Relaxed point defects in GaAs (F-43m)

Each is one defect in a periodic cell, named by the atoms that it adds and removes. Nearby atoms may have rearranged, and its site needn't be the most stable one. Unless it was free, the lattice is the bulk crystal's, which may come from another functional.

One interstitial B atom (As27BGa27, charge +3), loosely relaxed in r2SCAN:
55
Lattice="-8.4997 0 8.4997 0 8.4997 8.4997 -8.4997 8.4997 0" pbc="T T T"
Ga -5.752 5.734 0.05
Ga -0.069 0.07 0.09
Ga -2.72 0.129 2.689
Ga -0.074 2.751 2.703
Ga -8.467 5.648 2.849
Ga -5.677 2.858 2.856
Ga -2.863 5.677 2.858
Ga -5.662 8.455 2.859
As -4.254 4.251 4.253
As -7.073 7.053 4.263
As -9.895 9.931 4.284
Ga -11.12 5.646 5.641
Ga -5.749 0.04 5.747
Ga -8.45 2.815 5.688
Ga -2.849 2.849 5.66
Ga -5.658 5.651 5.676
Ga -0.05 5.745 5.742
Ga -8.491 8.449 5.656
Ga -2.829 8.456 5.683
Ga -5.682 11.092 5.692
As -7.062 4.239 7.089
As -9.903 7.097 7.12
As -4.24 7.056 7.088
As -7.135 9.843 7.129
As -12.728 9.896 7.07
As -9.9 12.723 7.072
Ga -11.258 2.798 8.518
Ga -8.465 5.662 8.476
Ga -11.353 8.495 8.512
Ga -5.652 8.46 8.478
Ga -14.146 11.316 8.466
Ga -8.509 11.326 8.507
Ga -11.313 14.146 8.465
As -9.923 4.316 9.913
As -12.752 7.078 9.915
As -7.112 7.115 9.906
As -15.525 9.919 9.938
As -9.914 9.893 9.902
As -4.305 9.955 9.885
As -12.673 12.674 9.866
As -7.091 12.731 9.913
As -9.92 15.532 9.94
Ga -5.616 5.654 11.096
Ga -8.516 8.508 11.345
Ga -11.312 11.288 11.336
As -9.913 7.082 12.74
As -12.708 9.86 12.734
As -7.08 9.903 12.732
As -9.861 12.674 12.721
As -12.802 15.476 12.836
As -15.399 12.858 12.907
B -13.736 13.824 13.678
As -12.924 12.859 15.436
As -9.92 9.919 15.557
As -15.67 15.66 15.671

One interstitial B atom (As27BGa27, charge +1), loosely relaxed in r2SCAN:
55
Lattice="-8.4997 0 8.4997 0 8.4997 8.4997 -8.4997 8.4997 0" pbc="T T T"
Ga -0.023 0.024 0.031
Ga -5.69 5.688 0.03
Ga -5.645 2.824 2.825
Ga -0.015 2.803 2.808
Ga -2.822 5.647 2.824
Ga -8.475 5.655 2.822
Ga -11.294 8.51 2.807
Ga -5.661 8.475 2.818
As -4.232 4.235 4.239
As -7.063 7.062 4.242
As -9.899 9.898 4.249
Ga -8.479 8.471 5.649
Ga -11.319 11.322 5.649
Ga -5.7 0.038 5.713
Ga -8.476 2.814 5.665
Ga -5.648 5.645 5.655
Ga -11.179 5.666 5.678
Ga -0.047 5.704 5.712
Ga -2.823 8.483 5.668
Ga -5.677 11.186 5.683
As -7.064 4.235 7.074
As -9.87 7.102 7.111
As -4.238 7.063 7.074
As -12.718 9.907 7.076
As -7.11 9.865 7.109
As -9.911 12.723 7.082
Ga -8.479 5.642 8.486
Ga -11.326 8.493 8.506
Ga -5.642 8.481 8.487
Ga -14.155 11.309 8.476
Ga -8.497 11.324 8.506
Ga -11.316 14.155 8.482
As -9.908 4.246 9.901
As -12.73 7.07 9.914
As -7.104 7.105 9.882
As -15.563 9.914 9.918
As -9.911 9.907 9.923
As -4.246 9.906 9.907
As -12.722 12.716 9.884
As -7.073 12.728 9.914
As -9.909 15.558 9.918
Ga -5.665 5.666 11.185
Ga -8.497 8.496 11.341
Ga -11.328 11.32 11.335
As -9.918 7.075 12.735
As -12.737 9.883 12.731
As -7.067 9.911 12.731
As -9.88 12.721 12.727
As -15.501 12.819 12.851
As -12.812 15.496 12.852
B -13.963 13.966 13.859
As -12.816 12.819 15.487
As -9.921 9.921 15.569
As -15.609 15.604 15.616
Ga -11.344 11.342 16.979

One interstitial B atom (As27BGa27, charge -1), loosely relaxed in r2SCAN:
55
Lattice="-8.4997 0 8.4997 0 8.4997 8.4997 -8.4997 8.4997 0" pbc="T T T"
Ga -2.77 0.102 2.745
Ga -0.136 2.786 2.74
Ga -8.365 5.696 2.743
Ga -5.704 8.402 2.753
As -4.246 4.243 4.23
As -7.06 7.067 4.252
As -9.93 9.924 4.256
Ga -11.081 5.853 5.537
Ga -5.624 0.041 5.638
Ga -8.392 2.829 5.637
Ga -0.084 5.64 5.633
Ga -2.852 8.432 5.637
Ga -5.901 11.127 5.551
Ga -2.849 2.841 5.681
Ga -5.644 5.647 5.677
Ga -8.494 8.493 5.67
As -7.044 4.238 7.114
As -4.24 7.055 7.111
As -12.751 9.929 7.114
As -9.945 12.749 7.115
As -9.847 7.142 7.194
As -7.153 9.846 7.201
Ga -14.148 11.336 8.548
Ga -11.343 14.151 8.546
Ga -8.406 5.683 8.572
Ga -5.686 8.407 8.573
Ga -11.299 8.587 8.581
Ga -8.598 11.297 8.582
As -9.973 4.238 9.808
As -12.769 7.041 9.818
As -4.221 9.954 9.811
As -7.026 12.743 9.818
As -15.616 9.89 9.885
As -12.754 12.753 9.949
As -9.873 15.598 9.882
As -6.957 6.952 10.094
As -10.064 10.06 10.111
Ga -8.508 8.504 11.217
Ga -11.36 5.646 11.274
Ga -5.631 11.337 11.276
Ga -13.93 13.904 11.779
Ga -11.66 11.683 11.864
As -9.942 7.065 12.676
As -12.854 9.75 12.742
As -7.039 9.907 12.676
As -15.792 12.641 12.712
As -9.692 12.828 12.727
As -12.626 15.742 12.716
B -12.809 12.838 13.318
As -12.784 12.766 15.326
As -9.892 9.901 15.466
As -15.603 15.59 15.465
Ga -11.335 11.342 16.809
Ga -14.182 14.168 16.841
Ga -8.495 8.496 16.92

One interstitial B atom (As27BGa27, charge -3), loosely relaxed in r2SCAN:
55
Lattice="-8.4997 0 8.4997 0 8.4997 8.4997 -8.4997 8.4997 0" pbc="T T T"
Ga -2.678 0.218 2.756
Ga -5.635 8.367 2.763
As -4.192 4.214 4.217
As -7.071 7.002 4.217
As -9.75 9.966 4.248
Ga -5.62 0.027 5.623
Ga -5.613 5.625 5.658
Ga -11.195 5.859 5.651
Ga -8.459 8.427 5.691
Ga -2.76 8.468 5.716
Ga -11.263 11.311 5.662
Ga -8.431 14.069 5.684
Ga -5.752 10.837 5.947
As -7.082 4.231 7.053
As -4.214 7.045 7.115
As -12.68 9.892 7.086
As -9.855 12.695 7.122
As -9.83 7.095 7.199
As -7.176 9.634 7.381
Ga -5.603 2.852 8.447
Ga -11.24 14.144 8.473
Ga -8.391 5.642 8.593
Ga -11.217 8.576 8.602
Ga -8.594 11.204 8.649
Ga -5.61 8.335 8.694
As -12.666 7 9.843
As -15.497 9.87 9.843
As -4.216 9.96 9.842
As -12.734 12.832 9.798
As -9.813 4.196 9.911
As -7.053 12.708 9.859
As -9.858 15.643 9.859
As -7.065 7.031 10.095
As -10.132 10.087 10.169
Ga -11.216 5.635 11.315
Ga -8.575 8.571 11.293
Ga -16.854 11.325 11.275
Ga -5.656 11.284 11.313
Ga -8.509 14.127 11.257
Ga -13.879 14.401 11.376
Ga -12.253 11.976 12.036
As -9.979 12.797 12.717
As -12.492 15.889 12.692
As -9.848 7.042 12.787
As -12.824 9.7 12.819
As -7.115 9.941 12.759
B -13.856 13.147 12.923
As -15.662 12.289 13.08
Ga -8.591 11.348 14.148
As -13.14 13.05 14.847
As -15.548 15.595 15.548
As -10.037 10.049 15.637
Ga -8.502 8.567 16.863
Ga -11.659 11.777 16.853
Ga -14.074 14.065 16.887

One interstitial B atom (As27BGa27, charge -2, atomic moments summing to 0.6 μB), loosely relaxed in r2SCAN:
55
Lattice="-8.4997 0 8.4997 0 8.4997 8.4997 -8.4997 8.4997 0" pbc="T T T"
Ga -8.281 5.711 2.635
Ga -2.786 0.135 2.664
Ga -0.107 2.819 2.744
As -4.249 4.232 4.21
As -7.047 7.086 4.215
As -9.924 9.907 4.22
Ga -10.929 5.84 5.4
Ga -5.588 0.038 5.606
Ga -8.376 2.843 5.597
Ga -0.081 5.634 5.622
Ga -8.584 8.392 5.649
Ga -2.877 8.469 5.618
Ga -2.839 2.823 5.661
Ga -5.648 5.651 5.658
Ga -6.037 11.031 5.729
As -7.038 4.241 7.113
As -4.253 7.063 7.106
As -12.727 9.916 7.116
As -9.937 12.724 7.114
As -9.892 7.049 7.167
As -7.287 9.699 7.219
Ga -14.116 11.348 8.547
Ga -11.343 14.145 8.536
Ga -8.398 5.695 8.582
Ga -5.74 8.359 8.593
Ga -11.257 8.563 8.569
Ga -8.633 11.231 8.595
As -9.983 4.246 9.793
As -12.767 7.059 9.814
As -4.256 9.95 9.756
As -7.018 12.708 9.757
As -9.858 15.614 9.837
As -15.612 9.912 9.868
As -12.733 12.754 9.984
As -10.099 10.04 10.141
As -6.939 6.892 10.151
Ga -8.511 8.483 11.172
Ga -11.356 5.66 11.27
Ga -14.167 8.474 11.261
Ga -5.647 11.316 11.258
Ga -13.827 13.846 11.922
Ga -11.709 11.861 12.039
As -9.545 12.848 12.596
As -9.942 7.086 12.682
As -7.048 9.872 12.663
As -12.556 15.801 12.68
As -12.897 9.856 12.801
As -15.748 12.607 12.764
B -12.549 13.145 13.616
As -9.92 9.96 15.442
As -13.114 12.548 15.409
As -15.594 15.603 15.448
Ga -11.415 11.393 16.781
Ga -14.19 14.168 16.848
Ga -8.502 8.536 16.871

One interstitial B atom (As27BGa27, atomic moments summing to 0.6 μB), loosely relaxed in r2SCAN:
55
Lattice="-8.4997 0 8.4997 0 8.4997 8.4997 -8.4997 8.4997 0" pbc="T T T"
Ga -8.431 5.641 2.794
Ga -5.647 8.425 2.795
As -4.216 4.217 4.22
As -7.052 7.046 4.24
As -9.883 9.886 4.214
Ga -8.432 2.784 5.646
Ga -5.628 5.625 5.642
Ga -8.474 8.471 5.647
Ga -11.302 11.302 5.635
Ga -11.073 5.739 5.723
Ga -2.788 8.428 5.65
Ga -5.749 11.072 5.739
As -12.713 9.863 7.03
As -9.867 12.715 7.031
As -7.047 4.222 7.066
As -4.227 7.044 7.07
As -9.857 7.181 7.176
As -7.192 9.855 7.186
Ga -14.135 11.269 8.438
Ga -11.27 14.134 8.442
Ga -8.469 5.641 8.466
Ga -5.642 8.469 8.47
Ga -11.292 8.594 8.592
Ga -8.6 11.296 8.599
As -12.71 12.706 9.816
As -9.881 4.22 9.885
As -12.713 7.041 9.877
As -7.172 7.169 9.859
As -15.538 9.875 9.889
As -4.219 9.884 9.882
As -7.041 12.715 9.877
As -9.874 15.539 9.89
As -10.135 10.134 10.088
Ga -5.7 5.708 11.04
Ga -11.302 5.637 11.307
Ga -8.608 8.61 11.258
Ga -16.935 11.297 11.304
Ga -5.636 11.304 11.305
Ga -11.295 16.939 11.304
Ga -12.005 11.987 12.038
As -9.871 7.048 12.707
As -7.046 9.87 12.703
As -12.786 9.799 12.79
As -15.404 12.771 12.778
As -9.811 12.766 12.773
As -12.763 15.409 12.772
B -13.263 13.247 13.288
Ga -16.94 14.149 14.135
Ga -14.146 16.938 14.132
As -12.785 12.787 15.426
As -9.883 9.882 15.537
As -15.579 15.58 15.573
Ga -11.302 11.306 16.929
Ga -14.155 14.155 16.95
Ga -16.987 16.988 16.989

One interstitial B atom (As64BGa64, charge +2, atomic moments summing to 0.6 μB), loosely relaxed in r2SCAN:
129
Lattice="-11.3329 0 11.3329 0 11.3329 11.3329 -11.3329 11.3329 0" pbc="T T T"
Ga -0.066 0.057 0.046
Ga -2.863 2.855 0.007
Ga -8.564 8.564 0.036
Ga -2.856 0.022 2.837
Ga -0.029 2.848 2.831
Ga -8.511 5.683 2.838
Ga -2.861 5.669 2.819
Ga -11.348 8.521 2.834
Ga -5.683 8.512 2.837
Ga -8.524 11.348 2.834
As -4.271 4.264 4.245
As -7.095 7.097 4.248
As -9.926 9.925 4.247
As -12.765 12.761 4.252
Ga -5.62 0.036 5.587
Ga -2.852 2.843 5.648
Ga -0.045 5.61 5.584
Ga -8.51 2.859 5.669
Ga -11.337 5.675 5.665
Ga -5.684 5.681 5.662
Ga -14.138 8.505 5.652
Ga -8.512 8.51 5.665
Ga -2.861 8.511 5.672
Ga -11.343 11.338 5.657
Ga -5.676 11.335 5.665
Ga -8.509 14.136 5.652
As -7.094 4.266 7.082
As -9.923 7.09 7.077
As -4.268 7.092 7.08
As -12.75 9.924 7.079
As -7.089 9.921 7.076
As -15.605 12.748 7.089
As -9.925 12.746 7.077
As -12.753 15.595 7.089
Ga -11.346 2.847 8.511
Ga -5.682 2.856 8.494
Ga -14.14 5.661 8.495
Ga -8.512 5.679 8.498
Ga -2.856 5.681 8.491
Ga -16.813 8.519 8.506
Ga -11.332 8.503 8.492
Ga -5.681 8.509 8.499
Ga -14.151 11.35 8.486
Ga -8.506 11.327 8.491
Ga -2.85 11.345 8.512
Ga -11.349 14.146 8.485
Ga -5.665 14.137 8.494
Ga -8.52 16.81 8.509
Ga -8.574 0.06 8.562
Ga -0.059 8.571 8.562
As -9.924 4.259 9.915
As -12.75 7.092 9.911
As -7.089 7.086 9.91
As -9.922 9.919 9.909
As -4.262 9.923 9.915
As -7.095 12.747 9.91
As -18.419 12.771 9.918
As -12.758 12.758 9.919
As -15.589 15.59 9.909
As -12.773 18.419 9.917
As -15.547 9.971 9.957
As -9.971 15.543 9.956
Ga -8.519 2.845 11.332
Ga -11.343 5.67 11.325
Ga -5.675 5.673 11.322
Ga -14.152 8.498 11.338
Ga -8.504 8.501 11.317
Ga -2.848 8.516 11.332
Ga -11.335 11.333 11.32
Ga -5.676 11.337 11.326
Ga -17.023 11.359 11.349
Ga -8.501 14.148 11.338
Ga -14.176 14.179 11.33
Ga -11.356 17.024 11.347
As -12.769 4.267 12.745
As -15.613 7.109 12.727
As -9.924 7.089 12.734
As -12.756 9.93 12.746
As -7.093 9.92 12.737
As -15.588 12.762 12.749
As -9.933 12.755 12.745
As -4.273 12.761 12.748
As -18.415 15.579 12.734
As -12.76 15.591 12.748
As -7.109 15.608 12.728
As -15.581 18.414 12.734
As -18.428 9.935 12.758
As -21.268 12.777 12.761
As -9.932 18.428 12.758
As -12.783 21.265 12.765
Ga -8.508 5.659 14.121
Ga -11.348 8.495 14.137
Ga -5.666 8.5 14.122
Ga -8.502 11.344 14.138
Ga -14.175 11.342 14.165
Ga -17.006 14.173 14.165
Ga -11.342 14.177 14.164
Ga -5.676 14.186 14.153
Ga -14.173 17.007 14.164
As -9.969 9.963 15.543
As -18.394 18.386 15.531
As -12.767 7.111 15.578
As -15.592 9.926 15.576
As -18.419 12.748 15.571
As -12.758 12.76 15.578
As -7.113 12.758 15.578
As -21.23 15.58 15.567
As -15.588 15.589 15.579
As -9.925 15.593 15.576
As -12.747 18.417 15.571
As -15.588 21.222 15.569
Ga -8.51 8.508 16.798
Ga -11.36 11.358 17.016
Ga -14.173 14.172 16.996
Ga -16.999 16.998 16.993
As -12.774 9.931 18.413
As -15.582 12.747 18.406
As -9.931 12.774 18.41
As -18.4 15.546 18.385
As -12.748 15.58 18.406
As -15.545 18.396 18.385
As -21.157 18.5 18.519
As -18.521 21.141 18.52
B -19.532 19.513 19.427
As -18.528 18.52 21.125
As -15.596 15.592 21.215
As -12.783 12.78 21.255
As -21.314 21.314 21.305
Ga -16.992 16.983 22.64
